Relaxed structures from a DFT study of Ge on Ni's site at the 1/2⟨110⟩ edge dislocation in Ni (Fm-3m)

They can include metastable forms and reference structures, such as a clean host or a free molecule. Learned potentials proposed many of the starting structures, and made any amorphous part.

The defect in the dipole's cell (GeNi743, net moment 476.2 μB), relaxed in RPBE with the first 506 atoms held:
744
Lattice="39.1815 0 0 0.065 24.6281 2.177 0 0 8.7077" pbc="T T T"
Ni 5.108 1.244 0.644
Ni 7.734 1.296 0.631
Ni 10.379 1.299 0.629
Ni 13.014 1.258 0.639
Ni 28.683 6.847 0.636
Ni 23.668 6.92 0.636
Ni 26.174 6.865 0.636
Ni 31.193 6.863 0.636
Ni 33.701 6.915 0.635
Ni 21.172 7.009 0.636
Ni 36.202 7.001 0.634
Ni 18.698 7.128 0.649
Ni 38.684 7.111 0.64
Ni 33.866 0.796 0.716
Ni 36.464 0.9 0.699
Ni 39.068 1.021 0.682
Ni 2.495 1.144 0.663
Ni 15.633 1.165 0.658
Ni 1.95 7.242 0.672
Ni 16.267 7.271 0.694
Ni 4.35 7.377 0.751
Ni 13.881 7.39 0.792
Ni 6.726 7.414 0.866
Ni 9.112 7.386 0.933
Ni 11.504 7.396 0.901
Ni 17.029 3.124 1.344
Ni 3.725 3.226 1.322
Ni 14.4 3.247 1.309
Ni 6.372 3.305 1.284
Ni 9.052 3.316 1.261
Ni 11.738 3.307 1.273
Ni 32.53 2.794 1.404
Ni 35.106 2.874 1.392
Ni 37.691 2.981 1.375
Ni 1.107 3.103 1.352
Ni 24.971 8.947 1.364
Ni 27.45 8.913 1.356
Ni 29.931 8.911 1.356
Ni 32.411 8.943 1.363
Ni 22.498 9.021 1.375
Ni 34.887 9.013 1.372
Ni 20.04 9.131 1.393
Ni 37.35 9.117 1.386
Ni 0.614 9.246 1.412
Ni 17.6 9.268 1.424
Ni 34.765 15.207 1.408
Ni 3.046 9.382 1.454
Ni 15.171 9.404 1.471
Ni 5.475 9.473 1.51
Ni 12.743 9.474 1.529
Ni 37.196 15.342 1.452
Ni 0.458 15.472 1.48
Ni 2.919 15.581 1.495
Ni 15.308 15.595 1.495
Ni 5.393 15.655 1.505
Ni 7.874 15.692 1.512
Ni 10.355 15.694 1.513
Ni 12.835 15.663 1.506
Ni 7.901 9.487 1.557
Ni 10.321 9.48 1.565
Ni 7.706 5.32 1.839
Ni 10.4 5.315 1.826
Ni 4.979 5.29 1.928
Ni 13.115 5.297 1.888
Ni 18.449 5.08 2.047
Ni 2.304 5.186 2.016
Ni 15.824 5.208 1.991
Ni 26.131 4.813 2.101
Ni 28.675 4.793 2.104
Ni 31.219 4.811 2.102
Ni 23.583 4.872 2.093
Ni 33.765 4.868 2.095
Ni 21.026 4.964 2.076
Ni 36.318 4.956 2.081
Ni 38.884 5.065 2.058
Ni 31.156 10.986 2.083
Ni 33.618 11.035 2.101
Ni 36.073 11.129 2.122
Ni 38.519 11.255 2.146
Ni 6.521 23.87 2.143
Ni 9.123 23.899 2.14
Ni 11.729 23.88 2.143
Ni 1.777 11.389 2.175
Ni 16.441 11.41 2.183
Ni 4.22 11.498 2.208
Ni 13.998 11.509 2.219
Ni 6.668 11.551 2.242
Ni 35.863 17.345 2.189
Ni 38.304 17.478 2.225
Ni 1.602 17.592 2.234
Ni 4.101 17.68 2.233
Ni 6.608 17.737 2.232
Ni 11.627 17.743 2.233
Ni 14.134 17.693 2.233
Ni 9.118 17.758 2.233
Ni 35.293 23.446 2.207
Ni 37.903 23.568 2.189
Ni 1.325 23.69 2.171
Ni 3.924 23.797 2.155
Ni 14.329 23.814 2.152
Ni 9.111 11.559 2.261
Ni 11.552 11.55 2.251
Ni 1.19 1.083 2.85
Ni 3.801 1.199 2.83
Ni 14.324 1.217 2.825
Ni 6.419 1.277 2.813
Ni 9.055 1.302 2.806
Ni 11.7 1.285 2.81
Ni 29.938 6.85 2.813
Ni 24.92 6.888 2.813
Ni 27.428 6.852 2.813
Ni 32.447 6.885 2.813
Ni 22.418 6.961 2.812
Ni 34.953 6.954 2.812
Ni 19.931 7.065 2.817
Ni 37.446 7.053 2.812
Ni 0.732 7.174 2.829
Ni 17.476 7.196 2.843
Ni 34.812 13.142 2.85
Ni 35.164 0.845 2.885
Ni 37.765 0.959 2.868
Ni 3.156 7.313 2.882
Ni 15.07 7.342 2.914
Ni 37.253 13.266 2.881
Ni 0.512 13.399 2.909
Ni 2.961 13.516 2.931
Ni 15.26 13.531 2.935
Ni 5.305 19.762 2.947
Ni 7.85 19.805 2.942
Ni 10.393 19.809 2.942
Ni 12.938 19.773 2.947
Ni 5.539 7.412 2.986
Ni 12.693 7.405 3.028
Ni 5.42 13.593 2.951
Ni 7.882 13.627 2.967
Ni 10.342 13.628 2.97
Ni 12.802 13.6 2.956
Ni 36.792 19.465 3.01
Ni 0.195 19.583 2.977
Ni 2.755 19.685 2.958
Ni 7.917 7.398 3.088
Ni 10.31 7.385 3.107
Ni 7.709 3.316 3.446
Ni 10.396 3.313 3.439
Ni 38.988 3.041 3.541
Ni 18.335 3.058 3.535
Ni 2.413 3.166 3.515
Ni 15.718 3.189 3.505
Ni 5.044 3.275 3.48
Ni 13.074 3.287 3.467
Ni 26.21 8.926 3.536
Ni 28.69 8.908 3.532
Ni 31.171 8.923 3.536
Ni 23.733 8.979 3.546
Ni 33.65 8.973 3.544
Ni 31.243 2.767 3.585
Ni 33.817 2.83 3.576
Ni 36.397 2.925 3.561
Ni 21.267 9.072 3.56
Ni 36.121 9.061 3.555
Ni 18.818 9.197 3.583
Ni 38.576 9.179 3.574
Ni 1.832 9.315 3.608
Ni 16.385 9.34 3.623
Ni 35.98 15.273 3.609
Ni 38.416 15.409 3.645
Ni 3.975 21.765 3.647
Ni 6.55 21.832 3.638
Ni 11.697 21.841 3.638
Ni 14.274 21.78 3.647
Ni 9.123 21.859 3.636
Ni 4.26 9.437 3.658
Ni 13.957 9.45 3.677
Ni 6.689 9.487 3.714
Ni 9.111 9.482 3.743
Ni 11.531 9.481 3.729
Ni 1.686 15.53 3.666
Ni 4.155 15.623 3.677
Ni 14.072 15.634 3.678
Ni 6.633 15.678 3.686
Ni 9.115 15.697 3.69
Ni 11.595 15.683 3.687
Ni 35.373 21.423 3.711
Ni 37.983 21.548 3.684
Ni 1.394 21.666 3.663
Ni 9.055 5.318 4.001
Ni 11.751 5.312 4.023
Ni 6.346 5.315 4.052
Ni 14.48 5.262 4.12
Ni 19.742 5.019 4.241
Ni 37.598 5.008 4.248
Ni 0.997 5.125 4.218
Ni 17.145 5.144 4.201
Ni 3.63 5.245 4.156
Ni 24.858 4.838 4.275
Ni 27.404 4.798 4.28
Ni 29.947 4.797 4.28
Ni 32.491 4.835 4.277
Ni 22.306 4.915 4.263
Ni 35.04 4.909 4.266
Ni 32.387 11.005 4.269
Ni 34.847 11.077 4.288
Ni 37.297 11.19 4.31
Ni 0.557 11.322 4.337
Ni 17.661 11.343 4.344
Ni 34.66 17.274 4.329
Ni 2.625 23.747 4.339
Ni 5.222 23.839 4.325
Ni 15.63 23.765 4.337
Ni 7.821 23.89 4.318
Ni 10.426 23.895 4.318
Ni 13.029 23.852 4.323
Ni 2.998 11.449 4.368
Ni 5.444 11.532 4.402
Ni 12.774 11.536 4.413
Ni 15.22 11.467 4.377
Ni 7.89 11.559 4.431
Ni 10.331 11.557 4.436
Ni 37.078 17.414 4.389
Ni 0.359 17.538 4.409
Ni 2.849 17.64 4.411
Ni 5.354 17.713 4.409
Ni 12.881 17.723 4.41
Ni 7.863 17.752 4.409
Ni 10.373 17.755 4.41
Ni 33.986 23.393 4.394
Ni 36.598 23.506 4.375
Ni 39.206 23.63 4.357
Ni 39.068 1.021 5.036
Ni 2.495 1.144 5.017
Ni 5.109 1.244 4.998
Ni 15.633 1.165 5.012
Ni 7.734 1.296 4.985
Ni 10.379 1.299 4.983
Ni 13.014 1.258 4.993
Ni 28.683 6.847 4.99
Ni 23.668 6.92 4.989
Ni 26.174 6.865 4.99
Ni 31.193 6.863 4.99
Ni 33.701 6.915 4.989
Ni 21.172 7.009 4.99
Ni 36.202 7.001 4.988
Ni 18.698 7.128 5.003
Ni 38.684 7.111 4.994
Ni 1.95 7.242 5.026
Ni 16.267 7.271 5.048
Ni 33.589 13.097 5.01
Ni 36.033 13.2 5.043
Ni 33.866 0.796 5.069
Ni 36.464 0.9 5.053
Ni 4.35 7.376 5.105
Ni 13.881 7.39 5.146
Ni 38.473 13.333 5.073
Ni 1.735 13.461 5.097
Ni 16.486 13.479 5.1
Ni 4.189 13.56 5.118
Ni 6.651 13.615 5.137
Ni 9.112 13.63 5.148
Ni 11.572 13.618 5.142
Ni 14.032 13.571 5.123
Ni 1.477 19.636 5.143
Ni 4.031 19.727 5.128
Ni 14.212 19.741 5.128
Ni 6.578 19.788 5.12
Ni 9.122 19.812 5.119
Ni 11.665 19.796 5.121
Ni 6.726 7.414 5.22
Ni 35.48 19.403 5.214
Ni 38.089 19.525 5.168
Ni 9.112 7.386 5.287
Ni 11.504 7.395 5.255
Ni 6.372 3.305 5.638
Ni 9.051 3.316 5.615
Ni 11.738 3.307 5.626
Ni 35.106 2.874 5.746
Ni 37.691 2.981 5.728
Ni 1.107 3.103 5.706
Ni 17.029 3.124 5.698
Ni 3.725 3.226 5.675
Ni 14.4 3.247 5.663
Ni 24.971 8.947 5.717
Ni 27.45 8.913 5.71
Ni 29.931 8.911 5.71
Ni 32.411 8.943 5.716
Ni 22.498 9.021 5.729
Ni 34.887 9.013 5.726
Ni 20.04 9.131 5.746
Ni 37.35 9.117 5.739
Ni 32.53 2.794 5.758
Ni 0.614 9.246 5.765
Ni 17.6 9.268 5.778
Ni 3.046 9.382 5.808
Ni 15.171 9.404 5.825
Ni 34.765 15.207 5.761
Ni 37.196 15.342 5.806
Ni 0.458 15.472 5.834
Ni 2.919 15.581 5.849
Ni 15.308 15.595 5.849
Ni 0.1 21.609 5.85
Ni 2.686 21.719 5.832
Ni 5.263 21.803 5.819
Ni 12.985 21.815 5.818
Ni 7.837 21.851 5.813
Ni 10.41 21.855 5.814
Ni 5.475 9.473 5.864
Ni 7.901 9.487 5.911
Ni 10.321 9.48 5.919
Ni 12.743 9.474 5.883
Ni 5.393 15.655 5.858
Ni 7.874 15.692 5.866
Ni 10.355 15.694 5.867
Ni 12.835 15.663 5.86
Ni 36.681 21.485 5.874
Ni 7.706 5.32 6.193
Ni 10.4 5.315 6.18
Ni 13.115 5.297 6.241
Ni 15.824 5.208 6.345
Ni 4.98 5.29 6.282
Ni 23.583 4.872 6.447
Ni 33.765 4.868 6.449
Ni 21.026 4.964 6.43
Ni 36.318 4.956 6.435
Ni 18.449 5.08 6.401
Ni 38.884 5.065 6.412
Ni 2.304 5.186 6.37
Ni 31.156 10.986 6.437
Ni 26.131 4.813 6.455
Ni 28.675 4.793 6.458
Ni 31.219 4.811 6.456
Ni 33.618 11.035 6.455
Ni 36.073 11.129 6.476
Ni 38.519 11.255 6.5
Ni 1.777 11.389 6.529
Ni 16.441 11.41 6.537
Ni 35.863 17.345 6.543
Ni 37.903 23.568 6.542
Ni 1.325 23.69 6.525
Ni 3.924 23.797 6.508
Ni 14.329 23.814 6.506
Ni 6.521 23.87 6.497
Ni 9.123 23.899 6.494
Ni 11.729 23.88 6.496
Ni 4.22 11.498 6.562
Ni 13.998 11.509 6.572
Ni 6.668 11.551 6.596
Ni 9.111 11.559 6.614
Ni 11.552 11.55 6.605
Ni 38.304 17.478 6.579
Ni 1.602 17.592 6.588
Ni 4.101 17.68 6.587
Ni 6.608 17.737 6.586
Ni 11.627 17.743 6.587
Ni 14.134 17.693 6.587
Ni 9.118 17.758 6.587
Ni 35.293 23.446 6.561
Ni 35.164 0.845 7.239
Ni 37.765 0.959 7.222
Ni 1.19 1.083 7.204
Ni 3.801 1.199 7.184
Ni 14.324 1.217 7.179
Ni 6.419 1.277 7.167
Ni 9.056 1.302 7.16
Ni 11.699 1.285 7.164
Ni 29.938 6.85 7.167
Ni 24.92 6.888 7.167
Ni 27.428 6.852 7.167
Ni 32.447 6.885 7.167
Ni 22.418 6.961 7.166
Ni 34.953 6.954 7.166
Ni 19.931 7.065 7.171
Ni 37.446 7.053 7.167
Ni 0.732 7.174 7.183
Ni 17.476 7.196 7.197
Ni 3.156 7.313 7.236
Ni 34.812 13.142 7.204
Ni 37.253 13.266 7.235
Ni 15.07 7.342 7.268
Ni 5.539 7.412 7.34
Ni 0.512 13.399 7.263
Ni 2.961 13.516 7.285
Ni 15.26 13.531 7.289
Ni 5.42 13.593 7.305
Ni 7.882 13.627 7.321
Ni 10.342 13.628 7.324
Ni 12.802 13.6 7.31
Ni 0.195 19.583 7.331
Ni 2.755 19.685 7.312
Ni 5.305 19.762 7.3
Ni 7.85 19.805 7.296
Ni 10.393 19.809 7.296
Ni 12.938 19.773 7.301
Ni 7.917 7.398 7.442
Ni 12.694 7.405 7.382
Ni 36.792 19.465 7.364
Ni 10.31 7.385 7.461
Ni 5.044 3.275 7.834
Ni 7.709 3.316 7.8
Ni 10.396 3.314 7.793
Ni 13.074 3.287 7.821
Ni 31.243 2.767 7.939
Ni 33.817 2.83 7.93
Ni 36.397 2.925 7.915
Ni 38.988 3.041 7.895
Ni 18.335 3.058 7.889
Ni 2.413 3.167 7.869
Ni 15.718 3.19 7.859
Ni 26.21 8.926 7.89
Ni 28.69 8.908 7.886
Ni 31.171 8.923 7.89
Ni 23.733 8.979 7.9
Ni 33.65 8.973 7.898
Ni 21.267 9.072 7.914
Ni 36.121 9.061 7.909
Ni 18.818 9.197 7.937
Ni 38.576 9.179 7.928
Ni 1.832 9.315 7.962
Ni 16.385 9.34 7.977
Ni 4.26 9.437 8.012
Ni 13.957 9.45 8.031
Ni 35.98 15.273 7.963
Ni 38.416 15.409 7.999
Ni 1.686 15.53 8.02
Ni 4.155 15.623 8.031
Ni 14.072 15.634 8.032
Ni 6.633 15.678 8.04
Ni 9.115 15.697 8.045
Ni 11.595 15.683 8.042
Ni 37.984 21.548 8.038
Ni 1.394 21.666 8.017
Ni 3.975 21.765 8.001
Ni 6.55 21.832 7.992
Ni 11.697 21.841 7.992
Ni 14.274 21.78 8.001
Ni 9.123 21.859 7.99
Ni 6.689 9.487 8.068
Ni 9.111 9.482 8.098
Ni 11.531 9.481 8.083
Ni 35.373 21.423 8.065
Ni 6.346 5.315 8.406
Ni 9.054 5.318 8.355
Ni 11.751 5.312 8.377
Ni 3.63 5.245 8.51
Ni 14.48 5.262 8.474
Ni 24.858 4.838 8.629
Ni 27.404 4.798 8.634
Ni 29.947 4.797 8.635
Ni 32.491 4.835 8.631
Ni 22.306 4.915 8.617
Ni 35.04 4.909 8.62
Ni 19.742 5.019 8.595
Ni 37.598 5.008 8.602
Ni 0.997 5.125 8.572
Ni 17.145 5.144 8.556
Ni 32.387 11.005 8.623
Ni 34.847 11.077 8.642
Ni 37.297 11.19 8.664
Ni 0.557 11.322 8.691
Ni 17.661 11.343 8.698
Ni 2.998 11.449 8.722
Ni 15.22 11.467 8.731
Ni 34.66 17.274 8.683
Ni 37.078 17.414 8.743
Ni 33.986 23.393 8.749
Ni 36.598 23.506 8.729
Ni 39.206 23.63 8.711
Ni 2.625 23.747 8.694
Ni 5.222 23.839 8.679
Ni 15.63 23.765 8.691
Ni 7.821 23.89 8.672
Ni 10.426 23.895 8.672
Ni 13.029 23.852 8.677
Ni 5.444 11.532 8.757
Ni 12.774 11.536 8.767
Ni 7.89 11.559 8.785
Ni 10.331 11.557 8.79
Ni 0.359 17.538 8.763
Ni 2.85 17.64 8.765
Ni 5.354 17.713 8.763
Ni 12.881 17.723 8.764
Ni 7.863 17.752 8.763
Ni 10.373 17.755 8.764
Ni 33.589 13.097 9.364
Ni 36.033 13.2 9.397
Ni 38.473 13.333 9.427
Ni 1.735 13.461 9.452
Ni 16.486 13.479 9.454
Ni 4.189 13.56 9.472
Ni 6.651 13.615 9.491
Ni 9.112 13.63 9.502
Ni 11.572 13.618 9.496
Ni 14.032 13.571 9.477
Ni 38.089 19.525 9.522
Ni 1.477 19.636 9.497
Ni 4.031 19.727 9.482
Ni 14.212 19.741 9.482
Ni 6.578 19.788 9.475
Ni 9.121 19.812 9.473
Ni 11.665 19.796 9.475
Ni 35.48 19.403 9.569
Ni 36.681 21.485 10.228
Ni 0.1 21.609 10.204
Ni 2.686 21.719 10.186
Ni 5.263 21.803 10.173
Ni 12.985 21.815 10.173
Ni 7.837 21.851 10.168
Ni 10.41 21.855 10.168
Ni 26.061 0.731 0.723
Ni 28.667 0.708 0.728
Ni 31.271 0.731 0.727
Ni 23.461 0.802 0.712
Ni 20.858 0.911 0.696
Ni 18.247 1.039 0.678
Ni 25.067 15.136 1.347
Ni 24.807 2.796 1.403
Ni 27.382 2.753 1.408
Ni 29.955 2.751 1.409
Ni 22.227 2.881 1.389
Ni 19.637 2.994 1.37
Ni 32.336 15.126 1.352
Ni 22.639 15.209 1.406
Ni 20.21 15.353 1.449
Ni 17.767 15.489 1.478
Ni 28.71 17.216 1.939
Ni 26.33 17.186 1.991
Ni 31.094 17.191 1.993
Ni 23.775 11.041 2.103
Ni 26.234 10.99 2.083
Ni 28.695 10.973 2.075
Ni 21.322 11.139 2.126
Ni 23.936 17.229 2.09
Ni 33.469 17.216 2.104
Ni 18.879 11.273 2.152
Ni 21.541 17.348 2.185
Ni 19.105 17.494 2.221
Ni 16.63 17.608 2.232
Ni 27.416 23.315 2.24
Ni 30.057 23.311 2.24
Ni 24.774 23.354 2.224
Ni 32.68 23.352 2.228
Ni 22.149 23.458 2.206
Ni 19.537 23.584 2.187
Ni 16.93 23.71 2.169
Ni 16.941 1.103 2.845
Ni 27.478 13.047 2.789
Ni 29.919 13.045 2.79
Ni 25.034 13.073 2.814
Ni 32.365 13.066 2.816
Ni 27.363 0.713 2.903
Ni 29.969 0.713 2.905
Ni 24.76 0.76 2.896
Ni 32.569 0.758 2.899
Ni 22.16 0.852 2.882
Ni 19.553 0.974 2.865
Ni 22.588 13.148 2.851
Ni 20.149 13.278 2.883
Ni 17.709 13.417 2.911
Ni 20.635 19.477 3.013
Ni 18.046 19.6 2.977
Ni 15.487 19.701 2.957
Ni 34.151 19.347 3.077
Ni 23.293 19.359 3.095
Ni 26.041 19.29 3.207
Ni 28.735 19.287 3.228
Ni 31.434 19.287 3.182
Ni 26.279 15.121 3.501
Ni 28.7 15.122 3.48
Ni 31.122 15.115 3.504
Ni 28.669 2.747 3.586
Ni 23.518 2.835 3.573
Ni 26.095 2.769 3.583
Ni 20.934 2.935 3.557
Ni 23.853 15.162 3.555
Ni 33.55 15.156 3.558
Ni 21.426 15.28 3.607
Ni 18.991 15.424 3.643
Ni 16.54 15.546 3.664
Ni 32.742 21.321 3.748
Ni 22.063 21.433 3.71
Ni 19.45 21.564 3.683
Ni 16.855 21.685 3.662
Ni 24.716 21.332 3.762
Ni 27.395 21.294 3.782
Ni 30.078 21.29 3.781
Ni 27.507 17.218 4.128
Ni 29.901 17.208 4.132
Ni 25.124 17.195 4.215
Ni 32.279 17.188 4.224
Ni 25.004 11.01 4.269
Ni 27.465 10.978 4.254
Ni 29.925 10.976 4.254
Ni 22.547 11.085 4.291
Ni 20.099 11.203 4.315
Ni 22.745 17.279 4.319
Ni 20.331 17.426 4.384
Ni 17.872 17.554 4.405
Ni 15.383 17.654 4.409
Ni 26.092 23.326 4.406
Ni 28.734 23.305 4.418
Ni 31.37 23.324 4.412
Ni 23.461 23.399 4.389
Ni 20.844 23.519 4.374
Ni 18.233 23.648 4.355
Ni 18.248 1.039 5.032
Ni 28.698 13.046 4.963
Ni 23.811 13.104 5.009
Ni 26.257 13.056 4.976
Ni 31.141 13.051 4.977
Ni 21.368 13.21 5.044
Ni 26.061 0.731 5.077
Ni 28.666 0.707 5.082
Ni 31.27 0.73 5.08
Ni 23.46 0.802 5.067
Ni 20.858 0.91 5.05
Ni 18.929 13.349 5.074
Ni 16.765 19.654 5.142
Ni 21.943 19.412 5.213
Ni 19.333 19.54 5.166
Ni 24.667 19.311 5.333
Ni 32.797 19.306 5.308
Ni 27.397 19.29 5.403
Ni 30.081 19.284 5.39
Ni 22.227 2.881 5.743
Ni 19.637 2.994 5.723
Ni 25.068 15.132 5.704
Ni 27.49 15.124 5.663
Ni 29.91 15.118 5.663
Ni 32.335 15.126 5.706
Ni 24.807 2.797 5.756
Ni 27.382 2.752 5.762
Ni 29.956 2.752 5.763
Ni 22.638 15.212 5.759
Ni 20.208 15.353 5.803
Ni 17.767 15.488 5.832
Ni 18.15 21.626 5.849
Ni 15.563 21.736 5.831
Ni 26.051 21.3 5.944
Ni 31.413 21.297 5.943
Ni 23.38 21.365 5.901
Ni 34.061 21.366 5.905
Ni 20.753 21.498 5.872
Ni 28.737 21.292 5.962
Ni 26.31 17.209 6.338
Ni 28.703 17.218 6.293
Ni 31.091 17.192 6.347
Ni 26.234 10.99 6.437
Ni 28.694 10.975 6.429
Ni 23.933 17.215 6.441
Ni 23.775 11.042 6.457
Ni 21.322 11.139 6.479
Ni 18.879 11.272 6.505
Ni 33.467 17.216 6.458
Ni 21.542 17.352 6.535
Ni 19.539 23.583 6.541
Ni 16.93 23.71 6.522
Ni 19.105 17.492 6.574
Ni 16.63 17.608 6.585
Ni 27.408 23.31 6.591
Ni 30.054 23.309 6.593
Ni 24.773 23.358 6.572
Ni 32.68 23.352 6.581
Ni 22.155 23.454 6.559
Ni 29.919 13.045 7.143
Ni 27.477 13.05 7.143
Ni 24.76 0.759 7.25
Ni 22.16 0.854 7.235
Ni 19.554 0.974 7.218
Ni 16.941 1.104 7.199
Ni 22.588 13.147 7.204
Ni 25.034 13.073 7.169
Ni 32.365 13.066 7.17
Ni 20.148 13.277 7.236
Ni 27.362 0.713 7.257
Ni 29.969 0.714 7.259
Ni 32.569 0.758 7.253
Ni 17.708 13.416 7.264
Ni 18.044 19.599 7.329
Ni 15.486 19.701 7.311
Ni 23.263 19.341 7.43
Ni 34.151 19.347 7.431
Ni 20.628 19.476 7.359
Ni 31.435 19.287 7.535
Ni 26.05 19.304 7.555
Ni 28.739 19.286 7.576
Ni 28.701 15.121 7.833
Ni 28.669 2.747 7.94
Ni 23.518 2.834 7.928
Ni 26.094 2.769 7.937
Ni 20.933 2.935 7.911
Ni 26.278 15.127 7.856
Ni 31.122 15.116 7.857
Ni 23.852 15.161 7.909
Ni 33.551 15.156 7.911
Ni 21.42 15.273 7.958
Ni 18.988 15.423 7.996
Ni 16.539 15.546 8.018
Ni 19.449 21.563 8.037
Ni 16.855 21.684 8.016
Ni 24.705 21.336 8.083
Ni 27.405 21.301 8.134
Ni 30.078 21.29 8.135
Ni 32.742 21.321 8.101
Ni 22.058 21.432 8.06
Ni 27.507 17.211 8.477
Ni 29.9 17.208 8.485
Ni 25.004 11.01 8.623
Ni 27.464 10.978 8.608
Ni 29.925 10.976 8.608
Ni 22.547 11.084 8.645
Ni 25.114 17.225 8.567
Ni 32.279 17.188 8.578
Ni 20.099 11.203 8.669
Ni 22.724 17.253 8.67
Ni 20.324 17.425 8.737
Ni 23.462 23.399 8.746
Ni 20.845 23.518 8.727
Ni 18.233 23.648 8.708
Ni 17.869 17.553 8.759
Ni 15.382 17.654 8.763
Ni 26.087 23.325 8.763
Ni 28.734 23.308 8.773
Ni 31.37 23.324 8.766
Ni 28.699 13.043 9.316
Ni 31.141 13.05 9.331
Ni 26.256 13.056 9.33
Ni 23.811 13.104 9.363
Ni 21.367 13.207 9.398
Ni 18.929 13.349 9.428
Ni 19.324 19.541 9.521
Ni 16.763 19.654 9.496
Ni 21.908 19.402 9.559
Ge 24.668 19.337 9.683
Ni 30.088 19.285 9.744
Ni 32.797 19.306 9.662
Ni 27.435 19.286 9.754
Ni 27.493 15.117 10.013
Ni 29.912 15.116 10.017
Ni 20.751 21.498 10.228
Ni 18.149 21.628 10.203
Ni 15.562 21.736 10.185
Ni 26.063 21.306 10.302
Ni 28.742 21.295 10.32
Ni 31.416 21.298 10.298
Ni 23.374 21.373 10.259
Ni 34.062 21.366 10.259
